Relaxed structures from a DFT study of a Si dangling bond (backed by three Si, a centre of the Pb family) near the interface of SiO2 on Si(110)

They can include metastable forms and reference structures, such as a clean host or a free molecule. Learned potentials proposed many of the starting structures, and made any amorphous part.

A reaction's end (FH6O73Si152, net moment 1 μB), relaxed in r2SCAN:
232
Lattice="10.8886 0 0 0 11.5491 0 -0.1241 0.8352 31.0585" pbc="T T T"
Si 1.521 0.321 0.647
Si 1.492 4.077 0.564
Si 1.429 7.853 0.65
Si 7.957 2.151 0.66
Si 2.863 5.999 0.712
Si 7.973 6.107 0.655
Si 6.618 0.229 0.842
Si 2.906 2.211 0.809
Si 6.709 4.136 0.845
Si 6.654 8.03 0.822
Si 8.042 9.931 0.783
Si 2.602 9.841 0.895
Si 0.005 0.287 2.498
Si 9.493 2.186 2.481
Si 0.004 4.108 2.457
Si 9.503 6.038 2.481
Si -0.011 7.942 2.536
Si 9.528 9.895 2.601
Si 4.064 6.033 2.723
Si 3.992 9.874 2.737
Si 5.332 0.249 2.767
Si 4.062 2.219 2.814
Si 5.42 4.124 2.78
Si 5.377 7.987 2.763
Si 1.292 0.27 4.509
Si 8.167 2.19 4.479
Si 1.28 4.122 4.485
Si 8.176 6.036 4.479
Si 1.295 7.963 4.523
Si 6.809 0.258 4.58
Si 2.629 2.201 4.63
Si 6.825 4.118 4.617
Si 2.647 6.038 4.576
Si 6.819 7.965 4.595
Si 2.637 9.891 4.619
Si 8.179 9.889 4.55
Si 9.494 2.188 6.435
Si 10.842 4.12 6.435
Si 9.493 6.047 6.44
Si 5.417 0.267 6.486
Si 10.853 0.268 6.459
Si 4.048 2.194 6.504
Si 5.418 4.117 6.502
Si 4.05 6.039 6.475
Si 5.418 7.965 6.495
Si 10.854 7.964 6.469
Si 4.048 9.891 6.507
Si 9.502 9.891 6.488
Si 1.337 0.265 8.387
Si 6.769 0.268 8.408
Si 2.693 2.193 8.418
Si 8.13 2.192 8.366
Si 1.331 4.118 8.361
Si 6.771 4.118 8.418
Si 2.697 6.042 8.397
Si 8.127 6.047 8.369
Si 1.338 7.965 8.394
Si 6.765 7.968 8.424
Si 2.699 9.89 8.432
Si 8.128 9.891 8.401
Si 4.05 2.193 10.339
Si 9.498 2.191 10.285
Si -0.035 4.122 10.284
Si 5.412 4.119 10.338
Si 4.055 6.045 10.322
Si 9.495 6.048 10.287
Si -0.024 7.967 10.321
Si 9.502 9.889 10.314
Si -0.03 11.815 10.31
Si 5.41 11.816 10.332
Si 5.414 7.971 10.356
Si 4.051 9.891 10.362
Si 2.674 2.193 12.245
Si 8.136 2.189 12.209
Si 1.325 4.127 12.211
Si 6.782 4.12 12.25
Si 2.692 6.048 12.235
Si 8.14 6.049 12.214
Si 8.153 9.891 12.24
Si 1.323 11.811 12.247
Si 6.783 11.806 12.241
Si 1.329 7.972 12.264
Si 6.781 7.979 12.282
Si 2.691 9.895 12.288
Si 4.064 2.177 14.139
Si 9.514 2.187 14.111
Si -0.032 4.118 14.131
Si 4.079 6.064 14.137
Si 9.495 6.056 14.132
Si 5.405 4.108 14.163
Si -0.025 7.971 14.201
Si 5.411 7.992 14.215
Si 4.031 9.9 14.237
Si 9.495 9.887 14.176
Si -0.027 11.812 14.178
Si 5.414 11.816 14.156
Si 8.199 2.195 16.04
Si 1.456 4.101 15.958
Si 2.713 6.061 16.03
Si 8.063 6.051 15.994
Si 2.767 2.159 16.083
Si 6.775 4.092 16.072
Si 8.077 9.902 16.059
Si 1.319 11.843 16.123
Si 6.777 11.848 16.068
Si 1.3 7.963 16.166
Si 6.701 7.988 16.197
Si 2.668 9.895 16.192
Si 0.157 4.187 17.846
Si 9.493 5.939 17.809
Si 9.623 2.322 17.939
Si 4.116 2.18 18.03
Si 5.447 4.112 18.032
Si 4.024 5.989 17.969
Si 10.684 7.953 18.017
Si 9.418 9.95 17.96
Si 5.456 11.795 18.017
Si -0.054 11.815 18.06
Si 5.284 7.938 18.165
Si 3.988 9.974 18.18
O 8.583 2.763 19.147
O 8.586 5.519 19.131
H 3.209 2.186 19.218
O 0.982 4.335 19.281
O 3.06 5.974 19.302
O 8.525 10.062 19.349
O 6.438 11.709 19.34
O 6.366 4.139 19.412
O 0.848 11.599 19.424
O 6.096 7.662 19.595
O 3.125 10.287 19.564
Si 7.954 4.146 19.72
Si 1.886 5.327 20.194
Si 0.273 7.912 20.308
Si 7.439 10.834 20.256
Si 1.76 10.653 20.377
O 1.014 6.545 20.805
O 1.058 9.254 20.774
H 9.834 7.942 20.95
Si 6.097 8.185 21.12
O 6.659 9.702 21.109
O 8.305 4.139 21.273
O 8.124 11.864 21.296
O 2.511 4.475 21.399
O 4.602 8.238 21.759
O 1.951 11.452 21.759
O 6.953 7.205 22.11
O 4.971 3.971 22.31
O 3.125 2.083 22.376
Si 3.376 3.679 22.476
O 6.639 2.015 22.741
Si 8.738 4.609 22.735
Si 7.729 0.831 22.778
O 9.175 6.176 22.818
Si 2.105 0.972 22.96
O 9.984 3.734 23.249
Si 6.095 3.404 23.346
Si 8.074 7.272 23.298
O 0.738 1.702 23.438
Si 4.407 8.344 23.366
O 9.059 1.283 23.548
O 8.382 8.867 23.477
O 7.373 4.369 23.599
O 7.03 11.184 23.576
O 3.151 9.263 23.752
O 4.088 6.852 23.938
Si 10.233 2.299 23.964
O 2.944 4.093 23.989
O 5.771 8.96 24.008
Si 7.187 9.727 24.204
O 2.708 11.769 24.268
H 0.361 9.245 24.697
O 0.794 10.1 24.716
O 5.329 3.239 24.776
Si 2.402 10.261 24.788
O 7.799 6.838 24.856
Si 3.89 3.802 25.278
Si 3.622 6.681 25.485
O 10.137 2.533 25.573
O 2.023 6.947 25.65
O 7.511 9.931 25.776
O 10.292 7.141 25.869
O 4.03 5.222 26.049
O 9.063 4.876 26.131
Si 8.81 6.474 26.074
O 3.191 2.709 26.215
O 4.439 7.825 26.264
O 2.952 10.002 26.298
H 6.409 12.19 26.261
Si 9.48 3.435 26.743
Si 0.799 7.049 26.7
Si 6.697 10.871 26.83
Si 4.082 9.162 27.101
O 5.348 10.119 27.251
O 8.163 2.78 27.441
O 8.168 7.061 27.436
O 1.445 1.316 27.606
O 0.97 8.354 27.618
Si 2.675 2.349 27.688
O 0.837 5.812 27.712
O 10.506 3.588 27.989
O 7.525 11.03 28.206
O 9.924 12.084 28.372
O 3.869 1.666 28.529
O 2.199 3.695 28.46
O 9.675 9.478 28.503
Si 0.799 4.489 28.611
O 3.76 8.561 28.574
Si 7.573 3.368 28.833
O 7.637 4.963 28.789
Si 7.499 6.557 28.812
Si 0.351 9.198 28.831
Si 0.603 12.136 28.768
O 5.941 7.006 28.892
O 1.125 10.614 28.918
Si 8.959 10.882 28.881
O 6.013 2.999 28.962
Si 4.753 7.839 29.629
Si 4.837 2.199 29.69
F 3.744 10.865 29.736
H 4.556 11.251 30.04
O 8.391 2.854 30.146
O 8.335 7.073 30.115
O 0.745 1.341 30.195
O 0.556 4.846 30.17
O 0.493 8.49 30.278
O 5.513 0.95 30.516
O 3.816 6.854 30.51
O 8.842 10.935 30.489
O 5.492 8.927 30.585
O 3.991 3.09 30.729
H 5.632 5.012 30.772

A reaction's end (FH6O73Si152, net moment 1 μB), relaxed in r2SCAN:
232
Lattice="10.8886 0 0 0 11.5491 0 -0.1241 0.8352 31.0585" pbc="T T T"
Si 1.515 0.327 0.643
Si 1.499 4.074 0.561
Si 7.953 6.124 0.641
Si 7.974 2.173 0.672
Si 2.862 5.999 0.724
Si 1.432 7.856 0.651
Si 2.916 2.204 0.798
Si 6.705 4.144 0.845
Si 6.641 8.064 0.8
Si 8.05 9.953 0.789
Si 6.643 0.259 0.862
Si 2.595 9.85 0.901
Si 0.006 0.294 2.498
Si 9.509 2.204 2.484
Si 0.009 4.126 2.454
Si 9.49 6.051 2.474
Si -0.009 7.945 2.537
Si 9.534 9.897 2.604
Si 4.064 6.038 2.731
Si 3.993 9.888 2.737
Si 5.339 0.259 2.774
Si 4.062 2.223 2.81
Si 5.418 4.13 2.781
Si 5.372 7.997 2.75
Si 1.294 0.278 4.508
Si 8.171 2.198 4.477
Si 1.281 4.136 4.484
Si 8.174 6.043 4.478
Si 1.296 7.969 4.525
Si 6.812 0.267 4.585
Si 2.628 2.211 4.625
Si 6.825 4.124 4.616
Si 2.65 6.048 4.584
Si 6.818 7.973 4.585
Si 2.638 9.899 4.62
Si 8.18 9.896 4.55
Si 9.495 2.195 6.434
Si 10.842 4.128 6.434
Si 9.492 6.054 6.439
Si 5.418 0.275 6.489
Si 10.854 0.275 6.457
Si 4.047 2.201 6.502
Si 5.419 4.122 6.502
Si 4.054 6.046 6.48
Si 5.42 7.973 6.49
Si 10.854 7.97 6.47
Si 4.05 9.898 6.506
Si 9.503 9.897 6.489
Si 1.337 0.271 8.386
Si 6.769 0.274 8.411
Si 2.694 2.199 8.417
Si 8.131 2.198 8.366
Si 1.332 4.124 8.361
Si 6.772 4.123 8.418
Si 2.698 6.048 8.4
Si 8.127 6.052 8.368
Si 1.339 7.971 8.394
Si 6.767 7.974 8.42
Si 2.7 9.896 8.432
Si 8.129 9.898 8.402
Si 4.05 2.198 10.338
Si 9.499 2.196 10.285
Si -0.034 4.127 10.284
Si 5.413 4.123 10.339
Si 4.056 6.05 10.324
Si 9.496 6.053 10.286
Si -0.023 7.972 10.322
Si 9.503 9.894 10.314
Si -0.028 11.819 10.31
Si 5.411 11.821 10.334
Si 5.415 7.976 10.353
Si 4.052 9.896 10.361
Si 2.675 2.196 12.245
Si 8.137 2.193 12.209
Si 1.325 4.131 12.211
Si 6.783 4.124 12.25
Si 2.693 6.052 12.237
Si 8.141 6.053 12.214
Si 8.154 9.895 12.24
Si 1.324 11.814 12.246
Si 6.784 11.81 12.242
Si 1.33 7.975 12.264
Si 6.781 7.983 12.28
Si 2.692 9.899 12.288
Si 4.065 2.18 14.139
Si 9.515 2.19 14.111
Si -0.031 4.121 14.132
Si 4.08 6.067 14.139
Si 9.496 6.058 14.131
Si 5.406 4.11 14.164
Si -0.024 7.974 14.201
Si 5.412 7.994 14.214
Si 4.032 9.902 14.237
Si 9.496 9.89 14.176
Si -0.026 11.814 14.178
Si 5.414 11.819 14.157
Si 8.2 2.196 16.04
Si 1.457 4.102 15.958
Si 2.714 6.062 16.032
Si 8.064 6.052 15.993
Si 2.768 2.161 16.083
Si 6.776 4.093 16.073
Si 8.077 9.904 16.059
Si 1.32 11.845 16.123
Si 6.777 11.85 16.069
Si 1.302 7.965 16.167
Si 6.701 7.989 16.196
Si 2.67 9.896 16.193
Si 0.159 4.188 17.847
Si 9.494 5.939 17.808
Si 9.624 2.323 17.938
Si 4.117 2.18 18.03
Si 5.449 4.112 18.033
Si 4.025 5.988 17.971
Si 10.684 7.954 18.016
Si 9.419 9.951 17.96
Si 5.457 11.795 18.018
Si -0.054 11.815 18.059
Si 5.285 7.938 18.165
Si 3.988 9.974 18.181
O 8.584 2.763 19.146
O 8.585 5.52 19.129
H 3.209 2.183 19.217
O 0.983 4.336 19.283
O 3.064 5.97 19.307
O 8.525 10.06 19.348
O 6.439 11.709 19.341
O 6.367 4.139 19.413
O 0.849 11.601 19.423
O 6.099 7.661 19.594
O 3.124 10.286 19.565
Si 7.955 4.146 19.72
Si 1.887 5.326 20.197
Si 0.272 7.911 20.307
Si 7.439 10.833 20.257
Si 1.759 10.653 20.377
O 1.016 6.545 20.805
O 1.056 9.254 20.773
H 9.833 7.939 20.949
Si 6.098 8.183 21.119
O 6.659 9.7 21.11
O 8.311 4.141 21.271
O 8.127 11.86 21.297
O 2.507 4.475 21.407
O 4.603 8.234 21.757
O 1.948 11.449 21.761
O 6.953 7.204 22.11
O 4.969 3.969 22.311
O 3.123 2.08 22.374
Si 3.374 3.675 22.479
O 6.643 2.015 22.736
Si 8.74 4.609 22.735
Si 7.73 0.83 22.778
O 9.176 6.176 22.82
Si 2.103 0.97 22.961
Si 6.096 3.403 23.343
O 9.984 3.732 23.252
Si 8.073 7.272 23.299
O 0.738 1.7 23.441
Si 4.405 8.339 23.363
O 8.378 8.867 23.481
O 9.059 1.28 23.551
O 7.372 4.371 23.595
O 7.027 11.184 23.576
O 3.146 9.256 23.748
O 4.087 6.847 23.935
Si 10.232 2.297 23.969
O 2.945 4.081 23.995
O 5.765 8.96 24.008
Si 7.182 9.727 24.205
O 2.709 11.764 24.267
H 0.363 9.241 24.695
O 0.796 10.096 24.723
O 5.335 3.234 24.775
Si 2.403 10.256 24.786
O 7.799 6.835 24.857
Si 3.896 3.79 25.282
Si 3.62 6.67 25.481
O 10.135 2.53 25.577
O 2.023 6.944 25.648
O 7.501 9.931 25.777
O 10.293 7.133 25.869
O 4.03 5.214 26.048
O 9.06 4.87 26.133
Si 8.811 6.467 26.073
O 3.208 2.695 26.224
O 4.441 7.808 26.266
O 2.963 9.996 26.293
H 6.372 12.174 26.274
Si 9.477 3.43 26.749
Si 0.8 7.045 26.7
Si 6.686 10.861 26.841
Si 4.08 9.145 27.098
O 5.355 10.084 27.28
O 8.159 2.774 27.442
O 8.171 7.058 27.435
O 1.438 1.319 27.598
O 0.968 8.353 27.616
Si 2.684 2.335 27.695
O 0.846 5.809 27.713
O 10.506 3.587 27.992
O 7.524 11.026 28.208
O 9.921 12.085 28.366
O 3.856 1.626 28.539
O 2.204 3.687 28.457
O 9.676 9.48 28.508
Si 0.805 4.482 28.609
O 3.748 8.54 28.573
Si 7.543 3.357 28.826
O 7.617 4.955 28.78
Si 7.51 6.548 28.811
Si 0.354 9.201 28.829
Si 0.599 12.139 28.761
O 5.982 2.991 28.925
O 5.956 7.017 28.91
O 1.127 10.618 28.911
Si 8.958 10.885 28.882
Si 4.749 7.823 29.624
Si 4.847 2.148 29.692
F 3.792 10.868 29.737
H 4.554 10.399 30.04
O 8.364 2.857 30.145
O 8.349 7.062 30.111
O 0.739 1.342 30.19
O 0.563 4.845 30.168
O 0.502 8.495 30.276
O 5.598 0.988 30.538
O 3.84 6.854 30.538
O 5.449 8.994 30.548
O 8.846 10.944 30.491
O 3.989 3.059 30.716
H 5.629 4.989 30.77

A reaction's end (FH6O73Si152, net moment 1 μB), relaxed in r2SCAN:
232
Lattice="10.8886 0 0 0 11.5491 0 -0.1241 0.8352 31.0585" pbc="T T T"
Si 1.516 4.101 0.539
Si 1.448 0.361 0.626
Si 7.943 2.169 0.634
Si 7.974 6.09 0.637
Si 2.868 6.041 0.677
Si 1.405 7.874 0.654
Si 2.607 9.89 0.685
Si 2.903 2.209 0.775
Si 6.687 4.141 0.844
Si 8.05 9.936 0.814
Si 6.636 0.239 0.861
Si 6.688 8.025 0.863
H 4.739 9.883 1.148
Si 0.034 4.125 2.446
Si -0.009 0.311 2.513
Si 9.5 2.22 2.45
Si 9.521 6.045 2.457
Si -0.006 7.964 2.556
Si 4.071 9.89 2.587
Si 9.536 9.911 2.62
Si 4.068 6.04 2.701
Si 5.366 0.299 2.799
Si 4.051 2.23 2.797
Si 5.411 4.13 2.778
Si 5.411 7.96 2.802
Si 1.305 0.291 4.5
Si 8.191 2.212 4.466
Si 1.29 4.136 4.485
Si 8.2 6.043 4.47
Si 1.31 7.97 4.525
Si 6.832 0.287 4.604
Si 2.64 2.219 4.626
Si 6.835 4.131 4.605
Si 2.661 6.047 4.564
Si 6.843 7.967 4.625
Si 2.643 9.903 4.563
Si 8.184 9.905 4.562
Si 9.512 2.202 6.426
Si 10.858 4.133 6.437
Si 9.509 6.057 6.437
Si -0.019 0.276 6.454
Si 5.43 0.284 6.493
Si 4.062 2.209 6.5
Si 5.435 4.13 6.497
Si 4.062 6.05 6.468
Si -0.02 7.978 6.471
Si 5.431 7.974 6.504
Si 4.065 9.904 6.458
Si 9.514 9.903 6.492
Si 1.351 0.277 8.381
Si 6.779 0.277 8.415
Si 2.707 2.205 8.415
Si 8.143 2.201 8.358
Si 1.345 4.128 8.364
Si 6.784 4.128 8.415
Si 2.711 6.051 8.393
Si 8.138 6.058 8.365
Si 1.353 7.977 8.392
Si 6.776 7.979 8.432
Si 2.715 9.902 8.398
Si 8.14 9.902 8.406
Si 4.061 2.202 10.338
Si 9.509 2.199 10.28
Si -0.025 4.13 10.285
Si 5.423 4.127 10.336
Si 4.065 6.053 10.321
Si 9.506 6.058 10.284
Si -0.011 7.977 10.321
Si 4.061 9.9 10.342
Si 9.514 9.897 10.317
Si -0.017 11.823 10.306
Si 5.421 11.824 10.335
Si 5.424 7.979 10.36
Si 2.682 2.2 12.243
Si 8.145 2.196 12.205
Si 1.332 4.134 12.214
Si 6.791 4.128 12.248
Si 2.701 6.054 12.236
Si 8.149 6.057 12.213
Si 8.162 9.898 12.243
Si 1.333 11.817 12.243
Si 6.792 11.812 12.243
Si 1.338 7.978 12.264
Si 6.789 7.986 12.285
Si 2.701 9.901 12.275
Si 4.071 2.183 14.138
Si 9.522 2.192 14.108
Si -0.025 4.124 14.135
Si 4.085 6.069 14.142
Si 9.502 6.06 14.133
Si 5.413 4.113 14.162
Si -0.018 7.976 14.201
Si 5.418 7.995 14.218
Si 4.038 9.904 14.229
Si 9.501 9.891 14.18
Si -0.02 11.816 14.174
Si 5.42 11.821 14.157
Si 8.208 2.198 16.039
Si 1.459 4.104 15.966
Si 2.716 6.064 16.038
Si 8.072 6.052 15.998
Si 2.771 2.163 16.08
Si 6.783 4.094 16.07
Si 8.08 9.905 16.064
Si 1.324 11.847 16.118
Si 6.783 11.853 16.069
Si 1.302 7.967 16.168
Si 6.705 7.988 16.2
Si 2.672 9.898 16.185
Si 9.499 5.938 17.819
Si 9.63 2.326 17.941
Si 0.168 4.189 17.863
Si 4.118 2.179 18.027
Si 5.452 4.11 18.027
Si 4.026 5.984 17.978
Si 10.683 7.958 18.019
Si 9.418 9.957 17.968
Si 5.457 11.796 18.014
Si -0.051 11.818 18.054
Si 5.284 7.936 18.166
Si 3.991 9.973 18.173
O 8.585 2.761 19.146
O 8.588 5.515 19.138
H 3.211 2.185 19.215
O 0.993 4.332 19.3
O 3.081 5.95 19.324
O 6.433 11.708 19.34
O 6.366 4.135 19.409
O 8.531 10.078 19.359
O 0.856 11.604 19.414
O 6.095 7.661 19.594
O 3.128 10.284 19.558
Si 7.952 4.141 19.724
Si 1.895 5.325 20.217
Si 0.276 7.917 20.308
Si 7.432 10.84 20.264
Si 1.764 10.656 20.369
O 1.023 6.554 20.804
O 1.058 9.261 20.77
H 9.837 7.943 20.949
Si 6.102 8.178 21.122
O 6.654 9.699 21.108
O 8.291 4.127 21.279
O 8.098 11.877 21.308
O 2.498 4.495 21.451
O 1.956 11.459 21.747
O 4.613 8.214 21.777
O 6.97 7.197 22.097
O 3.108 2.091 22.386
O 4.954 3.978 22.357
Si 3.36 3.683 22.522
Si 8.731 4.599 22.739
Si 7.707 0.829 22.797
O 6.615 2.013 22.782
O 9.183 6.162 22.813
Si 2.089 0.972 22.956
O 9.974 3.72 23.251
Si 8.088 7.267 23.286
O 0.716 1.69 23.431
Si 6.084 3.409 23.385
Si 4.426 8.33 23.384
O 8.401 8.861 23.458
O 9.038 1.274 23.569
O 7.37 4.37 23.61
O 7.014 11.166 23.577
O 3.177 9.265 23.755
Si 10.218 2.288 23.973
O 2.932 4.062 24.047
O 4.105 6.85 23.983
O 5.799 8.928 24.022
Si 7.209 9.71 24.203
O 2.681 11.762 24.263
H 0.338 9.214 24.627
O 0.766 10.072 24.615
O 5.333 3.259 24.824
O 7.811 6.84 24.846
Si 2.367 10.248 24.758
Si 3.887 3.794 25.339
Si 3.613 6.691 25.524
O 10.133 2.529 25.581
O 2.012 6.965 25.646
O 7.561 9.92 25.767
O 10.29 7.143 25.889
O 9.067 4.874 26.124
O 4.003 5.227 26.094
Si 8.809 6.47 26.072
H 6.644 0.712 26.262
O 3.23 2.682 26.29
O 4.397 7.841 26.331
O 2.843 9.985 26.29
Si 9.463 3.432 26.745
Si 0.799 7.033 26.711
Si 6.739 10.898 26.784
O 5.278 10.282 26.985
Si 4.064 9.25 27.06
O 8.129 2.787 27.412
O 8.154 7.043 27.43
O 1.373 1.292 27.592
Si 2.646 2.275 27.729
O 0.873 5.756 27.673
O 0.968 8.309 27.673
O 10.473 3.581 28.006
O 7.45 10.903 28.236
O 9.84 12.039 28.349
O 2.173 3.624 28.502
O 9.635 9.428 28.508
O 3.764 1.503 28.606
Si 0.793 4.46 28.61
O 3.845 8.814 28.603
O 7.431 4.951 28.72
Si 7.464 3.352 28.78
Si 7.44 6.549 28.786
Si 0.516 12.126 28.757
O 5.929 2.878 28.866
O 5.92 7.11 28.865
Si 0.309 9.17 28.852
O 1.051 10.607 28.939
Si 8.902 10.823 28.888
Si 4.759 7.953 29.626
Si 4.81 2.071 29.695
O 8.313 2.9 30.1
O 8.314 6.994 30.09
O 0.647 1.358 30.176
O 0.555 4.867 30.16
O 0.441 8.469 30.303
O 3.763 6.954 30.431
F 3.357 10.799 30.394
O 8.824 10.906 30.497
O 5.557 0.934 30.563
O 3.989 3.035 30.707
O 5.504 8.95 30.655
H 5.6 5.027 30.774

A reaction's end (FH6O73Si152, net moment 1 μB), relaxed in r2SCAN:
232
Lattice="10.8886 0 0 0 11.5491 0 -0.1241 0.8352 31.0585" pbc="T T T"
Si 1.514 4.077 0.541
Si 1.486 0.319 0.647
Si 7.957 2.174 0.653
Si 2.866 6.018 0.68
Si 7.966 6.106 0.658
Si 1.407 7.848 0.686
Si 6.648 0.239 0.829
Si 2.906 2.187 0.777
Si 6.691 4.145 0.845
Si 8.064 9.939 0.804
Si 6.683 8.047 0.872
Si 2.541 9.842 0.978
Si 0.026 4.117 2.447
Si -0.002 0.301 2.505
Si 9.499 2.21 2.471
Si 9.503 6.031 2.482
Si 10.867 7.941 2.56
Si 9.539 9.902 2.617
Si 4.074 6.035 2.696
Si 4.014 9.88 2.743
Si 5.351 0.255 2.751
Si 4.057 2.21 2.792
Si 5.413 4.119 2.782
Si 5.385 7.987 2.788
Si 1.298 0.276 4.507
Si 8.171 2.198 4.472
Si 1.291 4.126 4.479
Si 8.175 6.03 4.48
Si 1.304 7.966 4.527
Si 6.812 0.266 4.576
Si 2.636 2.203 4.62
Si 6.82 4.116 4.619
Si 2.656 6.043 4.558
Si 6.826 7.964 4.613
Si 2.645 9.897 4.614
Si 8.179 9.895 4.555
Si 9.498 2.191 6.428
Si 10.848 4.122 6.429
Si 9.497 6.047 6.438
Si 5.421 0.271 6.483
Si 10.857 0.271 6.456
Si 4.05 2.195 6.5
Si 5.418 4.118 6.503
Si 4.054 6.042 6.465
Si 5.42 7.969 6.504
Si 10.858 7.965 6.47
Si 4.05 9.896 6.508
Si 9.507 9.894 6.489
Si 1.338 0.267 8.386
Si 6.772 0.27 8.406
Si 2.694 2.193 8.413
Si 8.133 2.195 8.361
Si 1.334 4.119 8.358
Si 6.774 4.12 8.416
Si 2.699 6.044 8.389
Si 8.13 6.048 8.367
Si 1.34 7.967 8.394
Si 6.769 7.97 8.428
Si 2.701 9.891 8.432
Si 8.131 9.893 8.402
Si 4.051 2.194 10.334
Si 9.499 2.192 10.282
Si -0.033 4.123 10.281
Si 5.413 4.12 10.335
Si 4.055 6.046 10.316
Si 9.497 6.049 10.287
Si -0.023 7.969 10.321
Si 9.504 9.89 10.314
Si -0.029 11.816 10.309
Si 5.412 11.817 10.329
Si 5.415 7.971 10.357
Si 4.052 9.892 10.361
Si 2.675 2.193 12.241
Si 8.136 2.19 12.205
Si 1.325 4.128 12.209
Si 6.782 4.121 12.247
Si 2.692 6.049 12.231
Si 8.14 6.05 12.214
Si 8.152 9.892 12.239
Si 1.324 11.811 12.244
Si 6.783 11.807 12.239
Si 1.33 7.973 12.263
Si 6.78 7.979 12.282
Si 2.692 9.896 12.287
Si 4.063 2.178 14.136
Si 9.513 2.188 14.107
Si -0.033 4.118 14.13
Si 4.078 6.064 14.135
Si 9.494 6.055 14.132
Si 5.405 4.108 14.16
Si -0.026 7.971 14.199
Si 5.411 7.991 14.215
Si 4.031 9.9 14.236
Si 9.494 9.887 14.175
Si -0.028 11.812 14.174
Si 5.413 11.816 14.154
Si 8.199 2.195 16.037
Si 1.453 4.1 15.958
Si 8.063 6.049 15.996
Si 2.71 6.06 16.028
Si 2.765 2.159 16.078
Si 6.774 4.091 16.068
Si 8.075 9.902 16.058
Si 1.317 11.843 16.117
Si 6.776 11.849 16.066
Si 1.297 7.962 16.165
Si 6.701 7.987 16.196
Si 2.666 9.894 16.189
Si 0.158 4.187 17.85
Si 9.491 5.936 17.814
Si 9.622 2.322 17.937
Si 4.112 2.177 18.025
Si 5.444 4.108 18.025
Si 4.021 5.986 17.966
Si 10.68 7.954 18.015
Si 9.416 9.953 17.959
Si 5.452 11.793 18.012
Si -0.056 11.816 18.052
Si 5.282 7.935 18.16
Si 3.985 9.97 18.174
O 8.581 2.759 19.146
O 8.586 5.514 19.138
H 3.206 2.181 19.214
O 0.982 4.336 19.287
O 3.065 5.968 19.305
O 6.428 11.703 19.34
O 6.361 4.135 19.406
O 8.526 10.069 19.351
O 0.85 11.601 19.415
O 6.09 7.656 19.592
O 3.125 10.28 19.562
Si 7.948 4.14 19.719
Si 1.887 5.33 20.197
Si 0.272 7.916 20.304
Si 7.433 10.834 20.255
Si 1.759 10.655 20.369
O 1.017 6.552 20.803
O 1.053 9.26 20.774
H 9.834 7.942 20.949
Si 6.106 8.175 21.117
O 6.66 9.695 21.108
O 8.283 4.126 21.276
O 8.107 11.871 21.296
O 2.507 4.487 21.413
O 1.953 11.459 21.748
O 4.622 8.218 21.783
O 6.968 7.194 22.099
O 4.965 3.976 22.327
O 3.113 2.094 22.387
Si 3.368 3.688 22.49
Si 8.73 4.596 22.733
Si 7.715 0.829 22.781
O 6.623 2.011 22.765
O 9.185 6.158 22.809
Si 2.092 0.976 22.953
O 9.974 3.719 23.244
Si 8.093 7.264 23.281
O 0.721 1.693 23.435
Si 6.087 3.406 23.364
Si 4.442 8.337 23.387
O 8.408 8.859 23.443
O 9.044 1.271 23.559
O 7.37 4.367 23.609
O 7.019 11.168 23.564
O 3.186 9.263 23.758
Si 10.219 2.289 23.968
O 2.939 4.103 24.005
O 4.133 6.863 24.002
O 5.806 8.939 24.042
Si 7.226 9.715 24.19
O 2.686 11.763 24.259
H 0.359 9.201 24.637
O 0.779 10.063 24.645
O 5.321 3.249 24.796
O 7.821 6.845 24.845
Si 2.379 10.251 24.756
Si 3.876 3.796 25.299
Si 3.617 6.676 25.528
O 10.125 2.531 25.575
O 2.019 6.958 25.632
O 7.604 9.932 25.748
O 10.298 7.156 25.888
O 9.081 4.886 26.138
O 4.008 5.212 26.085
Si 8.818 6.481 26.074
O 3.172 2.691 26.218
H 6.659 0.714 26.26
O 2.886 9.99 26.284
O 4.392 7.799 26.393
Si 9.472 3.435 26.748
Si 0.809 7.022 26.703
Si 6.785 10.9 26.774
Si 4.104 9.246 27.034
O 5.332 10.252 26.978
O 8.14 2.801 27.429
O 8.159 7.07 27.427
O 1.42 1.281 27.599
Si 2.67 2.297 27.691
O 0.87 5.74 27.652
O 1.008 8.281 27.68
O 10.493 3.562 28
O 7.495 10.904 28.223
O 9.891 12.026 28.356
O 3.862 1.583 28.503
O 2.194 3.633 28.48
O 9.671 9.418 28.497
Si 0.806 4.451 28.602
O 3.887 8.89 28.631
Si 7.509 3.382 28.808
O 7.536 4.982 28.755
Si 7.472 6.576 28.797
Si 0.341 9.156 28.848
Si 0.571 12.1 28.757
O 5.957 2.985 28.896
O 5.926 7.096 28.854
O 1.108 10.577 28.891
Si 8.943 10.816 28.887
H 3.625 10.185 29.429
Si 4.784 7.925 29.641
Si 4.844 2.114 29.666
F 3.555 10.982 29.963
O 8.344 2.894 30.121
O 0.567 4.859 30.149
O 8.306 7.066 30.107
O 0.706 1.294 30.189
O 0.474 8.488 30.311
O 3.74 6.956 30.402
O 5.619 0.968 30.499
O 8.853 10.884 30.492
O 3.978 3.013 30.694
O 5.499 8.951 30.652
H 5.596 5.026 30.78
